Relaxed surfaces of HoIrSi (Pnma)

Miller indices refer to the conventional cell with roughly a = 6.8 Å, b = 4.2 Å, c = 7.5 Å. A slab's termination, or an adsorbate's site, needn't be the most stable one. Unless it was free, the lattice is the bulk crystal's, which may come from another functional.

A (101) slab with N added as an adsorbate (Ho16Ir16NSi16), relaxed in RPBE with the first 24 atoms held:
49
Lattice="8.499 0 0 0 10.1599 0 0 0 23.5795" pbc="T T F"
Ho 1.062 4.264 6.438
Ho 5.312 4.264 6.438
Ho 3.187 9.498 6.443
Ho 7.437 9.498 6.443
Si 1.062 7.284 6.535
Si 5.312 7.284 6.535
Ir 3.187 2.314 7.162
Ir 7.437 2.314 7.162
Si 1.062 1.212 7.443
Si 5.312 1.212 7.443
Ir 3.187 6.717 7.563
Ir 7.437 6.717 7.563
Ir 1.062 8.943 8.401
Ir 5.312 8.943 8.401
Si 3.187 4.32 8.476
Si 7.437 4.32 8.476
Ir 1.062 3.143 9.201
Ir 5.312 3.143 9.201
Ho 3.187 1.009 9.618
Ho 7.437 1.009 9.618
Ho 1.062 6.114 9.61
Ho 5.312 6.114 9.61
Si 3.187 8.14 9.561
Si 7.437 8.14 9.561
Si 1.092 2.026 11.54
Si 5.283 2.026 11.54
Ho 7.437 4.03 11.457
Ho 3.187 4.055 11.461
Ho 1.066 9.176 11.494
Ho 5.308 9.176 11.494
Ir 3.187 6.993 11.883
Ir 7.437 6.989 11.882
Ir 7.437 1.215 12.478
Si 1.066 5.831 12.592
Si 5.309 5.831 12.592
Ir 3.187 1.165 12.662
Ir 1.056 3.452 13.568
Ir 5.319 3.452 13.568
Si 7.437 8.862 13.644
Si 3.187 8.98 13.721
Ir 1.07 7.837 13.915
Ir 5.304 7.837 13.915
Si 3.187 2.858 14.448
Si 7.437 2.786 14.568
Ho 7.437 5.842 14.613
Ho 3.187 5.891 14.636
Ho 0.875 0.677 14.882
Ho 5.499 0.677 14.882
N 7.437 1.399 15.657
